Relaxed structures from a DFT study of a vacancy of Mo in MoS2 (P63/mmc)

They can include metastable forms and reference structures, such as a clean host or a free molecule. Learned potentials proposed many of the starting structures, and made any amorphous part.

A periodic cell (39 Mo and 80 S atoms), relaxed in HSE06:
119
Lattice="12.676 0 0 1.5845 -2.7444 -12.324 1.5845 13.7222 0" pbc="T T T"
S 3.164 -1.812 -10.777
S 6.336 -1.827 -10.777
S 9.503 -1.8 -10.8
S 12.682 -1.792 -10.802
S 4.757 0.905 -10.785
S 7.913 0.913 -10.785
S 11.1 0.932 -10.771
S 14.254 0.95 -10.785
S 3.207 3.635 -10.783
S 6.337 3.636 -10.793
S 9.467 3.627 -10.78
S 12.676 3.739 -10.754
S 10.963 6.342 -10.786
S 14.398 6.349 -10.797
S 4.798 6.382 -10.788
S 7.883 6.382 -10.783
S 3.183 9.141 -10.784
S 9.494 9.134 -10.776
S 6.337 9.156 -10.783
S 12.676 8.78 -10.266
Mo 3.232 7.284 -9.252
Mo 1.581 -0.877 -9.244
Mo 4.754 -0.912 -9.243
Mo 7.918 -0.901 -9.242
Mo 11.094 -0.916 -9.242
Mo 3.179 1.819 -9.245
Mo 6.335 1.821 -9.243
Mo 9.491 1.814 -9.241
Mo 12.68 1.872 -9.243
Mo 4.781 4.553 -9.244
Mo 7.893 4.55 -9.242
Mo 11.002 4.598 -9.244
Mo 14.349 4.601 -9.24
Mo 6.336 7.319 -9.243
Mo 9.443 7.28 -9.237
Mo 4.757 10.07 -9.245
Mo 7.915 10.063 -9.241
Mo 11.006 10.155 -9.24
Mo 14.349 10.159 -9.245
S 12.68 8.78 -8.218
S 1.579 0.949 -7.703
S 4.755 0.906 -7.703
S 7.911 0.914 -7.699
S 11.101 0.932 -7.713
S 3.209 3.633 -7.705
S 6.335 3.637 -7.694
S 9.468 3.63 -7.703
S 12.675 3.739 -7.73
S 10.954 6.345 -7.691
S 14.386 6.345 -7.702
S 4.79 6.385 -7.703
S 7.877 6.381 -7.7
S 3.182 9.138 -7.711
S 9.493 9.136 -7.704
S 6.333 9.156 -7.703
S 4.748 11.909 -7.711
S 7.919 11.897 -7.707
S 11.089 11.924 -7.682
S 14.269 11.929 -7.686
S 1.585 -0.915 -4.617
S 4.755 -0.916 -4.615
S 7.922 -0.916 -4.614
S 11.092 -0.915 -4.617
S 3.17 1.828 -4.618
S 6.34 1.828 -4.615
S 9.507 1.829 -4.615
S 12.675 1.831 -4.618
S 1.585 4.573 -4.623
S 4.755 4.573 -4.619
S 7.924 4.574 -4.617
S 11.09 4.574 -4.621
S 3.171 7.32 -4.623
S 6.34 7.32 -4.619
S 9.506 7.322 -4.619
S 12.675 7.324 -4.624
S 4.754 10.064 -4.618
S 7.925 10.063 -4.615
S 11.094 10.059 -4.616
S 14.256 10.061 -4.619
Mo 1.584 0.916 -3.082
Mo 4.754 0.915 -3.08
Mo 7.924 0.914 -3.078
Mo 11.092 0.915 -3.08
Mo 3.169 3.66 -3.084
Mo 6.339 3.659 -3.081
Mo 9.508 3.66 -3.08
Mo 12.676 3.661 -3.083
Mo 1.585 6.405 -3.089
Mo 4.753 6.404 -3.085
Mo 7.924 6.405 -3.082
Mo 11.091 6.406 -3.087
Mo 3.169 9.148 -3.084
Mo 6.339 9.149 -3.081
Mo 9.507 9.148 -3.077
Mo 12.677 9.147 -3.075
Mo 4.754 11.893 -3.08
Mo 7.923 11.892 -3.078
Mo 11.093 11.89 -3.082
Mo 14.261 11.892 -3.081
S 3.168 1.831 -1.546
S 6.338 1.83 -1.544
S 9.509 1.83 -1.544
S 12.677 1.832 -1.546
S 1.585 4.577 -1.549
S 4.752 4.575 -1.548
S 7.923 4.575 -1.545
S 11.092 4.579 -1.547
S 3.168 7.318 -1.55
S 6.338 7.318 -1.547
S 9.508 7.317 -1.544
S 12.677 7.315 -1.546
S 1.587 10.063 -1.544
S 4.752 10.063 -1.546
S 7.921 10.062 -1.541
S 11.092 10.064 -1.539
S 3.168 12.808 -1.545
S 6.338 12.807 -1.543
S 9.511 12.804 -1.541
S 12.675 12.805 -1.543

The perfect supercell (40 Mo and 80 S atoms), relaxed in HSE06:
120
Lattice="12.676 0 0 1.5845 -2.7444 -12.324 1.5845 13.7222 0" pbc="T T T"
S 3.167 -1.826 -10.778
S 6.336 -1.826 -10.778
S 9.505 -1.826 -10.778
S 12.674 -1.826 -10.778
S 4.752 0.918 -10.778
S 7.921 0.918 -10.778
S 11.09 0.918 -10.778
S 14.259 0.918 -10.778
S 3.167 3.663 -10.778
S 6.336 3.663 -10.778
S 9.505 3.663 -10.778
S 12.674 3.663 -10.778
S 4.752 6.407 -10.778
S 7.921 6.407 -10.778
S 11.09 6.407 -10.778
S 14.259 6.407 -10.778
S 3.167 9.152 -10.778
S 6.336 9.152 -10.778
S 9.505 9.152 -10.778
S 12.674 9.152 -10.778
Mo 1.583 -0.911 -9.242
Mo 4.752 -0.911 -9.242
Mo 7.921 -0.911 -9.242
Mo 11.09 -0.911 -9.242
Mo 3.167 1.833 -9.242
Mo 6.336 1.833 -9.242
Mo 9.505 1.833 -9.242
Mo 12.674 1.833 -9.242
Mo 4.752 4.578 -9.242
Mo 7.921 4.578 -9.242
Mo 11.09 4.578 -9.242
Mo 14.259 4.578 -9.242
Mo 3.167 7.322 -9.242
Mo 6.336 7.322 -9.242
Mo 9.505 7.322 -9.242
Mo 12.674 7.322 -9.242
Mo 4.752 10.067 -9.242
Mo 7.921 10.067 -9.242
Mo 11.09 10.067 -9.242
Mo 14.259 10.067 -9.242
S 1.583 0.919 -7.706
S 4.752 0.919 -7.706
S 7.921 0.919 -7.706
S 11.09 0.919 -7.706
S 3.167 3.663 -7.706
S 6.336 3.663 -7.706
S 9.505 3.663 -7.706
S 12.674 3.663 -7.706
S 4.752 6.408 -7.706
S 7.921 6.408 -7.706
S 11.09 6.408 -7.706
S 14.259 6.408 -7.706
S 3.167 9.152 -7.706
S 6.336 9.152 -7.706
S 9.505 9.152 -7.706
S 12.674 9.152 -7.706
S 4.752 11.897 -7.706
S 7.921 11.897 -7.706
S 11.09 11.897 -7.706
S 14.259 11.897 -7.706
S 1.586 -0.919 -4.618
S 4.755 -0.919 -4.618
S 7.924 -0.919 -4.618
S 11.093 -0.919 -4.618
S 3.171 1.826 -4.618
S 6.34 1.826 -4.618
S 9.509 1.826 -4.618
S 12.678 1.826 -4.618
S 1.586 4.57 -4.618
S 4.755 4.57 -4.618
S 7.924 4.57 -4.618
S 11.093 4.57 -4.618
S 3.171 7.314 -4.618
S 6.34 7.314 -4.618
S 9.509 7.314 -4.618
S 12.678 7.314 -4.618
S 4.755 10.059 -4.618
S 7.924 10.059 -4.618
S 11.093 10.059 -4.618
S 14.262 10.059 -4.618
Mo 1.586 0.911 -3.082
Mo 4.755 0.911 -3.082
Mo 7.924 0.911 -3.082
Mo 11.093 0.911 -3.082
Mo 3.171 3.656 -3.082
Mo 6.34 3.656 -3.082
Mo 9.509 3.656 -3.082
Mo 12.678 3.656 -3.082
Mo 1.586 6.4 -3.082
Mo 4.755 6.4 -3.082
Mo 7.924 6.4 -3.082
Mo 11.093 6.4 -3.082
Mo 3.171 9.144 -3.082
Mo 6.34 9.144 -3.082
Mo 9.509 9.144 -3.082
Mo 12.678 9.144 -3.082
Mo 4.755 11.889 -3.082
Mo 7.924 11.889 -3.082
Mo 11.093 11.889 -3.082
Mo 14.262 11.889 -3.082
S 3.171 1.826 -1.546
S 6.34 1.826 -1.546
S 9.509 1.826 -1.546
S 12.678 1.826 -1.546
S 1.586 4.571 -1.546
S 4.755 4.571 -1.546
S 7.924 4.571 -1.546
S 11.093 4.571 -1.546
S 3.171 7.315 -1.546
S 6.34 7.315 -1.546
S 9.509 7.315 -1.546
S 12.678 7.315 -1.546
S 1.586 10.059 -1.546
S 4.755 10.059 -1.546
S 7.924 10.059 -1.546
S 11.093 10.059 -1.546
S 3.171 12.804 -1.546
S 6.34 12.804 -1.546
S 9.509 12.804 -1.546
S 12.678 12.804 -1.546

A periodic cell (39 Mo and 80 S atoms, charge -2), relaxed in HSE06:
119
Lattice="12.676 0 0 1.5845 -2.7444 -12.324 1.5845 13.7222 0" pbc="T T T"
S 3.295 -1.874 -10.772
S 12.55 -1.877 -10.768
S 6.375 -1.849 -10.786
S 9.468 -1.85 -10.785
S 4.788 0.91 -10.794
S 7.918 0.915 -10.777
S 11.055 0.905 -10.793
S 3.171 3.662 -10.788
S 6.328 3.679 -10.772
S 9.505 3.664 -10.775
S 12.676 3.654 -10.789
S 4.738 6.437 -10.781
S 7.924 6.394 -10.781
S 11.086 6.393 -10.784
S 14.27 6.413 -10.769
S 6.379 9.122 -10.784
S 9.506 9.123 -10.791
S 12.632 9.116 -10.783
S 3.167 9.247 -10.748
S 14.261 0.495 -10.253
Mo 4.835 -0.901 -9.243
Mo 7.92 -0.932 -9.243
Mo 11.009 -0.905 -9.242
Mo 6.342 1.84 -9.243
Mo 9.496 1.831 -9.243
Mo 3.275 1.86 -9.242
Mo 12.569 1.855 -9.242
Mo 4.738 4.608 -9.243
Mo 7.921 4.577 -9.243
Mo 11.096 4.58 -9.242
Mo 14.263 4.563 -9.243
Mo 6.345 7.307 -9.243
Mo 9.507 7.306 -9.243
Mo 12.66 7.3 -9.243
Mo 3.169 7.365 -9.243
Mo 7.949 10.039 -9.243
Mo 11.062 10.037 -9.243
Mo 4.858 10.106 -9.244
Mo 14.152 10.102 -9.243
S 1.585 0.498 -8.227
S 4.788 0.91 -7.692
S 7.918 0.915 -7.708
S 11.054 0.906 -7.692
S 3.172 3.663 -7.697
S 6.328 3.679 -7.713
S 9.505 3.664 -7.711
S 12.676 3.656 -7.696
S 4.738 6.437 -7.705
S 7.924 6.395 -7.704
S 11.086 6.394 -7.701
S 14.27 6.414 -7.717
S 6.378 9.123 -7.703
S 9.506 9.124 -7.695
S 12.632 9.117 -7.703
S 3.167 9.248 -7.739
S 4.876 11.85 -7.719
S 14.134 11.846 -7.717
S 7.959 11.874 -7.7
S 11.052 11.873 -7.7
S 1.583 -0.909 -4.624
S 4.753 -0.913 -4.624
S 7.923 -0.911 -4.618
S 11.09 -0.911 -4.62
S 3.164 1.828 -4.619
S 6.339 1.831 -4.618
S 9.507 1.831 -4.614
S 12.677 1.826 -4.615
S 1.584 4.573 -4.617
S 4.752 4.574 -4.618
S 7.924 4.573 -4.616
S 11.09 4.573 -4.614
S 3.166 7.321 -4.62
S 6.337 7.318 -4.62
S 9.508 7.317 -4.616
S 12.675 7.318 -4.616
S 4.752 10.065 -4.627
S 7.923 10.064 -4.621
S 11.092 10.064 -4.619
S 14.258 10.066 -4.624
Mo 1.584 0.914 -3.074
Mo 4.752 0.916 -3.083
Mo 7.922 0.917 -3.078
Mo 11.09 0.915 -3.075
Mo 3.168 3.659 -3.081
Mo 6.337 3.661 -3.08
Mo 9.506 3.659 -3.076
Mo 12.676 3.657 -3.081
Mo 1.584 6.404 -3.08
Mo 4.752 6.405 -3.083
Mo 7.921 6.404 -3.08
Mo 11.091 6.403 -3.077
Mo 6.336 9.15 -3.086
Mo 9.507 9.149 -3.082
Mo 12.676 9.149 -3.081
Mo 3.167 9.152 -3.085
Mo 4.752 11.895 -3.088
Mo 7.921 11.895 -3.084
Mo 11.092 11.895 -3.081
Mo 14.259 11.896 -3.086
S 3.17 1.83 -1.541
S 6.335 1.832 -1.543
S 9.506 1.829 -1.537
S 12.675 1.831 -1.536
S 1.583 4.573 -1.542
S 4.752 4.576 -1.544
S 7.919 4.576 -1.542
S 11.095 4.572 -1.539
S 3.168 7.323 -1.546
S 6.335 7.321 -1.546
S 9.505 7.32 -1.544
S 12.677 7.32 -1.543
S 1.584 10.069 -1.547
S 4.752 10.066 -1.55
S 7.92 10.065 -1.548
S 11.091 10.064 -1.545
S 3.17 12.805 -1.543
S 6.335 12.807 -1.547
S 9.505 12.807 -1.544
S 12.676 12.807 -1.54

A periodic cell (39 Mo and 80 S atoms), relaxed in HSE06:
119
Lattice="12.676 0 0 1.5845 -2.7444 -12.324 1.5845 13.7222 0" pbc="T T T"
S 3.307 -1.884 -10.798
S 6.383 -1.851 -10.789
S 9.467 -1.852 -10.784
S 12.548 -1.892 -10.787
S 4.768 0.907 -10.785
S 7.921 0.922 -10.784
S 11.079 0.901 -10.776
S 3.176 3.697 -10.803
S 6.334 3.677 -10.778
S 9.505 3.662 -10.778
S 12.672 3.689 -10.801
S 4.747 6.438 -10.786
S 7.926 6.394 -10.785
S 11.082 6.402 -10.786
S 14.269 6.421 -10.772
S 6.376 9.124 -10.784
S 9.506 9.125 -10.793
S 12.636 9.116 -10.781
S 3.169 9.228 -10.755
S 14.261 0.548 -10.268
Mo 4.816 -0.949 -9.253
Mo 11.028 -0.953 -9.238
Mo 7.921 -0.914 -9.244
Mo 6.342 1.837 -9.246
Mo 9.499 1.83 -9.242
Mo 3.258 1.926 -9.246
Mo 12.59 1.922 -9.241
Mo 4.75 4.612 -9.245
Mo 7.923 4.577 -9.244
Mo 11.087 4.588 -9.242
Mo 14.263 4.573 -9.243
Mo 6.348 7.308 -9.246
Mo 9.504 7.31 -9.244
Mo 12.66 7.303 -9.242
Mo 3.173 7.361 -9.244
Mo 7.95 10.042 -9.245
Mo 11.062 10.039 -9.243
Mo 4.842 10.09 -9.241
Mo 14.171 10.087 -9.245
S 1.589 0.546 -8.22
S 4.767 0.904 -7.711
S 7.918 0.923 -7.704
S 11.077 0.903 -7.704
S 3.177 3.696 -7.687
S 6.332 3.676 -7.712
S 9.503 3.664 -7.708
S 12.673 3.691 -7.683
S 4.748 6.438 -7.704
S 7.924 6.395 -7.704
S 11.08 6.403 -7.7
S 14.27 6.421 -7.714
S 6.378 9.122 -7.706
S 9.504 9.126 -7.694
S 12.637 9.119 -7.704
S 3.168 9.228 -7.731
S 4.879 11.834 -7.702
S 14.123 11.834 -7.691
S 7.959 11.874 -7.704
S 11.046 11.87 -7.701
S 1.584 -0.909 -4.624
S 4.755 -0.914 -4.623
S 7.924 -0.913 -4.619
S 11.09 -0.911 -4.62
S 3.165 1.827 -4.619
S 6.339 1.831 -4.619
S 9.509 1.83 -4.616
S 12.679 1.826 -4.616
S 1.585 4.573 -4.617
S 4.754 4.574 -4.618
S 7.924 4.573 -4.616
S 11.091 4.573 -4.615
S 3.168 7.32 -4.619
S 6.339 7.317 -4.619
S 9.509 7.317 -4.615
S 12.676 7.318 -4.616
S 4.754 10.062 -4.624
S 7.924 10.062 -4.62
S 11.093 10.063 -4.618
S 14.259 10.063 -4.622
Mo 1.585 0.914 -3.076
Mo 4.753 0.915 -3.085
Mo 7.923 0.916 -3.082
Mo 11.092 0.914 -3.077
Mo 3.169 3.658 -3.082
Mo 6.338 3.66 -3.081
Mo 9.508 3.658 -3.078
Mo 12.677 3.657 -3.083
Mo 1.585 6.403 -3.081
Mo 4.753 6.405 -3.083
Mo 7.923 6.403 -3.081
Mo 11.093 6.403 -3.078
Mo 6.338 9.149 -3.085
Mo 9.508 9.148 -3.082
Mo 12.677 9.149 -3.081
Mo 3.169 9.15 -3.084
Mo 4.754 11.893 -3.09
Mo 7.923 11.893 -3.085
Mo 11.093 11.894 -3.083
Mo 14.26 11.894 -3.088
S 4.754 10.066 -1.55
S 6.337 12.807 -1.55
S 3.172 1.83 -1.544
S 6.337 1.83 -1.546
S 9.506 1.829 -1.542
S 12.677 1.831 -1.539
S 1.583 4.572 -1.544
S 4.753 4.575 -1.546
S 7.922 4.574 -1.544
S 11.096 4.571 -1.541
S 3.17 7.321 -1.547
S 6.337 7.32 -1.547
S 9.507 7.319 -1.544
S 12.678 7.319 -1.544
S 1.586 10.068 -1.548
S 7.921 10.064 -1.548
S 11.092 10.064 -1.546
S 3.171 12.804 -1.547
S 9.507 12.807 -1.548
S 12.677 12.806 -1.544

The perfect supercell (40 Mo and 80 S atoms), relaxed in DD-r2SCAN:
120
Lattice="12.676 0 0 1.5845 -2.7444 -12.324 1.5845 13.7222 0" pbc="T T T"
S 3.168 -1.828 -10.789
S 6.337 -1.828 -10.789
S 9.506 -1.828 -10.789
S 12.675 -1.828 -10.789
S 4.753 0.917 -10.789
S 7.922 0.917 -10.789
S 11.091 0.917 -10.789
S 14.26 0.917 -10.789
S 3.168 3.661 -10.789
S 6.337 3.661 -10.789
S 9.506 3.661 -10.789
S 12.675 3.661 -10.789
S 4.753 6.406 -10.789
S 7.922 6.406 -10.789
S 11.091 6.406 -10.789
S 14.26 6.406 -10.789
S 3.168 9.15 -10.789
S 6.337 9.15 -10.789
S 9.506 9.15 -10.789
S 12.675 9.15 -10.789
Mo 1.584 -0.913 -9.243
Mo 4.753 -0.913 -9.243
Mo 7.922 -0.913 -9.243
Mo 11.091 -0.913 -9.243
Mo 3.168 1.832 -9.243
Mo 6.337 1.832 -9.243
Mo 9.506 1.832 -9.243
Mo 12.675 1.832 -9.243
Mo 4.753 4.576 -9.243
Mo 7.922 4.576 -9.243
Mo 11.091 4.576 -9.243
Mo 14.26 4.576 -9.243
Mo 3.168 7.321 -9.243
Mo 6.337 7.321 -9.243
Mo 9.506 7.321 -9.243
Mo 12.675 7.321 -9.243
Mo 4.753 10.065 -9.243
Mo 7.922 10.065 -9.243
Mo 11.091 10.065 -9.243
Mo 14.26 10.065 -9.243
S 1.583 0.917 -7.697
S 4.752 0.917 -7.697
S 7.921 0.917 -7.697
S 11.09 0.917 -7.697
S 3.168 3.662 -7.697
S 6.337 3.662 -7.697
S 9.506 3.662 -7.697
S 12.675 3.662 -7.697
S 4.752 6.406 -7.697
S 7.921 6.406 -7.697
S 11.09 6.406 -7.697
S 14.259 6.406 -7.697
S 3.168 9.15 -7.697
S 6.337 9.15 -7.697
S 9.506 9.15 -7.697
S 12.675 9.15 -7.697
S 4.752 11.895 -7.697
S 7.921 11.895 -7.697
S 11.09 11.895 -7.697
S 14.259 11.895 -7.697
S 1.586 -0.917 -4.627
S 4.755 -0.917 -4.627
S 7.924 -0.917 -4.627
S 11.093 -0.917 -4.627
S 3.17 1.827 -4.627
S 6.339 1.827 -4.627
S 9.508 1.827 -4.627
S 12.677 1.827 -4.627
S 1.586 4.572 -4.627
S 4.755 4.572 -4.627
S 7.924 4.572 -4.627
S 11.093 4.572 -4.627
S 3.17 7.316 -4.627
S 6.339 7.316 -4.627
S 9.508 7.316 -4.627
S 12.677 7.316 -4.627
S 4.755 10.061 -4.627
S 7.924 10.061 -4.627
S 11.093 10.061 -4.627
S 14.262 10.061 -4.627
Mo 1.585 0.913 -3.081
Mo 4.754 0.913 -3.081
Mo 7.923 0.913 -3.081
Mo 11.092 0.913 -3.081
Mo 3.17 3.657 -3.081
Mo 6.339 3.657 -3.081
Mo 9.508 3.657 -3.081
Mo 12.677 3.657 -3.081
Mo 1.585 6.402 -3.081
Mo 4.754 6.402 -3.081
Mo 7.923 6.402 -3.081
Mo 11.092 6.402 -3.081
Mo 3.17 9.146 -3.081
Mo 6.339 9.146 -3.081
Mo 9.508 9.146 -3.081
Mo 12.677 9.146 -3.081
Mo 4.754 11.891 -3.081
Mo 7.923 11.891 -3.081
Mo 11.092 11.891 -3.081
Mo 14.261 11.891 -3.081
S 3.17 1.828 -1.535
S 6.339 1.828 -1.535
S 9.508 1.828 -1.535
S 12.677 1.828 -1.535
S 1.585 4.572 -1.535
S 4.754 4.572 -1.535
S 7.923 4.572 -1.535
S 11.092 4.572 -1.535
S 3.17 7.317 -1.535
S 6.339 7.317 -1.535
S 9.508 7.317 -1.535
S 12.677 7.317 -1.535
S 1.585 10.061 -1.535
S 4.754 10.061 -1.535
S 7.923 10.061 -1.535
S 11.092 10.061 -1.535
S 3.17 12.805 -1.535
S 6.339 12.805 -1.535
S 9.508 12.805 -1.535
S 12.677 12.805 -1.535

The perfect supercell (40 Mo and 80 S atoms), relaxed in HISS:
120
Lattice="12.676 0 0 1.5845 -2.7444 -12.324 1.5845 13.7222 0" pbc="T T T"
S 3.167 -1.825 -10.769
S 6.336 -1.825 -10.769
S 9.505 -1.825 -10.769
S 12.674 -1.825 -10.769
S 4.752 0.919 -10.769
S 7.921 0.919 -10.769
S 11.09 0.919 -10.769
S 14.259 0.919 -10.769
S 3.167 3.664 -10.769
S 6.336 3.664 -10.769
S 9.505 3.664 -10.769
S 12.674 3.664 -10.769
S 4.752 6.408 -10.769
S 7.921 6.408 -10.769
S 11.09 6.408 -10.769
S 14.259 6.408 -10.769
S 3.167 9.153 -10.769
S 6.336 9.153 -10.769
S 9.505 9.153 -10.769
S 12.674 9.153 -10.769
Mo 1.583 -0.91 -9.244
Mo 4.752 -0.91 -9.244
Mo 7.921 -0.91 -9.244
Mo 11.09 -0.91 -9.244
Mo 3.167 1.834 -9.244
Mo 6.336 1.834 -9.244
Mo 9.505 1.834 -9.244
Mo 12.674 1.834 -9.244
Mo 4.752 4.579 -9.244
Mo 7.921 4.579 -9.244
Mo 11.09 4.579 -9.244
Mo 14.259 4.579 -9.244
Mo 3.167 7.323 -9.244
Mo 6.336 7.323 -9.244
Mo 9.505 7.323 -9.244
Mo 12.674 7.323 -9.244
Mo 4.752 10.067 -9.244
Mo 7.921 10.067 -9.244
Mo 11.09 10.067 -9.244
Mo 14.259 10.067 -9.244
S 1.583 0.92 -7.718
S 4.752 0.92 -7.718
S 7.921 0.92 -7.718
S 11.09 0.92 -7.718
S 3.167 3.664 -7.718
S 6.336 3.664 -7.718
S 9.505 3.664 -7.718
S 12.674 3.664 -7.718
S 4.752 6.409 -7.718
S 7.921 6.409 -7.718
S 11.09 6.409 -7.718
S 14.259 6.409 -7.718
S 3.167 9.153 -7.718
S 6.336 9.153 -7.718
S 9.505 9.153 -7.718
S 12.674 9.153 -7.718
S 4.752 11.897 -7.718
S 7.921 11.897 -7.718
S 11.09 11.897 -7.718
S 14.259 11.897 -7.718
S 1.586 -0.92 -4.606
S 4.755 -0.92 -4.606
S 7.924 -0.92 -4.606
S 11.093 -0.92 -4.606
S 3.171 1.825 -4.606
S 6.34 1.825 -4.606
S 9.509 1.825 -4.606
S 12.678 1.825 -4.606
S 1.586 4.569 -4.606
S 4.755 4.569 -4.606
S 7.924 4.569 -4.606
S 11.093 4.569 -4.606
S 3.171 7.314 -4.606
S 6.34 7.314 -4.606
S 9.509 7.314 -4.606
S 12.678 7.314 -4.606
S 4.755 10.058 -4.606
S 7.924 10.058 -4.606
S 11.093 10.058 -4.606
S 14.262 10.058 -4.606
Mo 1.586 0.91 -3.08
Mo 4.755 0.91 -3.08
Mo 7.924 0.91 -3.08
Mo 11.093 0.91 -3.08
Mo 3.171 3.655 -3.08
Mo 6.34 3.655 -3.08
Mo 9.509 3.655 -3.08
Mo 12.678 3.655 -3.08
Mo 1.586 6.399 -3.08
Mo 4.755 6.399 -3.08
Mo 7.924 6.399 -3.08
Mo 11.093 6.399 -3.08
Mo 3.171 9.144 -3.08
Mo 6.34 9.144 -3.08
Mo 9.509 9.144 -3.08
Mo 12.678 9.144 -3.08
Mo 4.755 11.888 -3.08
Mo 7.924 11.888 -3.08
Mo 11.093 11.888 -3.08
Mo 14.262 11.888 -3.08
S 3.171 1.825 -1.555
S 6.34 1.825 -1.555
S 9.509 1.825 -1.555
S 12.678 1.825 -1.555
S 1.586 4.57 -1.555
S 4.755 4.57 -1.555
S 7.924 4.57 -1.555
S 11.093 4.57 -1.555
S 3.171 7.314 -1.555
S 6.34 7.314 -1.555
S 9.509 7.314 -1.555
S 12.678 7.314 -1.555
S 1.586 10.058 -1.555
S 4.755 10.058 -1.555
S 7.924 10.058 -1.555
S 11.093 10.058 -1.555
S 3.171 12.803 -1.555
S 6.34 12.803 -1.555
S 9.509 12.803 -1.555
S 12.678 12.803 -1.555

The perfect supercell (40 Mo and 80 S atoms), relaxed in r2SCAN:
120
Lattice="12.676 0 0 1.5845 -2.7444 -12.324 1.5845 13.7222 0" pbc="T T T"
S 3.168 -1.829 -10.796
S 6.337 -1.829 -10.796
S 9.506 -1.829 -10.796
S 12.675 -1.829 -10.796
S 4.753 0.916 -10.796
S 7.922 0.916 -10.796
S 11.091 0.916 -10.796
S 14.26 0.916 -10.796
S 3.168 3.66 -10.796
S 6.337 3.66 -10.796
S 9.506 3.66 -10.796
S 12.675 3.66 -10.796
S 4.753 6.405 -10.796
S 7.922 6.405 -10.796
S 11.091 6.405 -10.796
S 14.26 6.405 -10.796
S 3.168 9.149 -10.796
S 6.337 9.149 -10.796
S 9.506 9.149 -10.796
S 12.675 9.149 -10.796
Mo 1.584 -0.914 -9.243
Mo 4.753 -0.914 -9.243
Mo 7.922 -0.914 -9.243
Mo 11.091 -0.914 -9.243
Mo 3.168 1.831 -9.243
Mo 6.337 1.831 -9.243
Mo 9.506 1.831 -9.243
Mo 12.675 1.831 -9.243
Mo 4.753 4.575 -9.243
Mo 7.922 4.575 -9.243
Mo 11.091 4.575 -9.243
Mo 14.26 4.575 -9.243
Mo 3.168 7.32 -9.243
Mo 6.337 7.32 -9.243
Mo 9.506 7.32 -9.243
Mo 12.675 7.32 -9.243
Mo 4.753 10.064 -9.243
Mo 7.922 10.064 -9.243
Mo 11.091 10.064 -9.243
Mo 14.26 10.064 -9.243
S 1.584 0.917 -7.69
S 4.753 0.917 -7.69
S 7.922 0.917 -7.69
S 11.091 0.917 -7.69
S 3.168 3.661 -7.69
S 6.337 3.661 -7.69
S 9.506 3.661 -7.69
S 12.675 3.661 -7.69
S 4.753 6.405 -7.69
S 7.922 6.405 -7.69
S 11.091 6.405 -7.69
S 14.26 6.405 -7.69
S 3.168 9.15 -7.69
S 6.337 9.15 -7.69
S 9.506 9.15 -7.69
S 12.675 9.15 -7.69
S 4.753 11.894 -7.69
S 7.922 11.894 -7.69
S 11.091 11.894 -7.69
S 14.26 11.894 -7.69
S 1.585 -0.917 -4.634
S 4.754 -0.917 -4.634
S 7.923 -0.917 -4.634
S 11.092 -0.917 -4.634
S 3.17 1.828 -4.634
S 6.339 1.828 -4.634
S 9.508 1.828 -4.634
S 12.677 1.828 -4.634
S 1.585 4.572 -4.634
S 4.754 4.572 -4.634
S 7.923 4.572 -4.634
S 11.092 4.572 -4.634
S 3.17 7.317 -4.634
S 6.339 7.317 -4.634
S 9.508 7.317 -4.634
S 12.677 7.317 -4.634
S 4.754 10.061 -4.634
S 7.923 10.061 -4.634
S 11.092 10.061 -4.634
S 14.261 10.061 -4.634
Mo 1.585 0.914 -3.081
Mo 4.754 0.914 -3.081
Mo 7.923 0.914 -3.081
Mo 11.092 0.914 -3.081
Mo 3.17 3.658 -3.081
Mo 6.339 3.658 -3.081
Mo 9.508 3.658 -3.081
Mo 12.677 3.658 -3.081
Mo 1.585 6.402 -3.081
Mo 4.754 6.402 -3.081
Mo 7.923 6.402 -3.081
Mo 11.092 6.402 -3.081
Mo 3.17 9.147 -3.081
Mo 6.339 9.147 -3.081
Mo 9.508 9.147 -3.081
Mo 12.677 9.147 -3.081
Mo 4.754 11.891 -3.081
Mo 7.923 11.891 -3.081
Mo 11.092 11.891 -3.081
Mo 14.261 11.891 -3.081
S 3.17 1.829 -1.528
S 6.339 1.829 -1.528
S 9.508 1.829 -1.528
S 12.677 1.829 -1.528
S 1.585 4.573 -1.528
S 4.754 4.573 -1.528
S 7.923 4.573 -1.528
S 11.092 4.573 -1.528
S 3.17 7.318 -1.528
S 6.339 7.318 -1.528
S 9.508 7.318 -1.528
S 12.677 7.318 -1.528
S 1.585 10.062 -1.528
S 4.754 10.062 -1.528
S 7.923 10.062 -1.528
S 11.092 10.062 -1.528
S 3.17 12.807 -1.528
S 6.339 12.807 -1.528
S 9.508 12.807 -1.528
S 12.677 12.807 -1.528
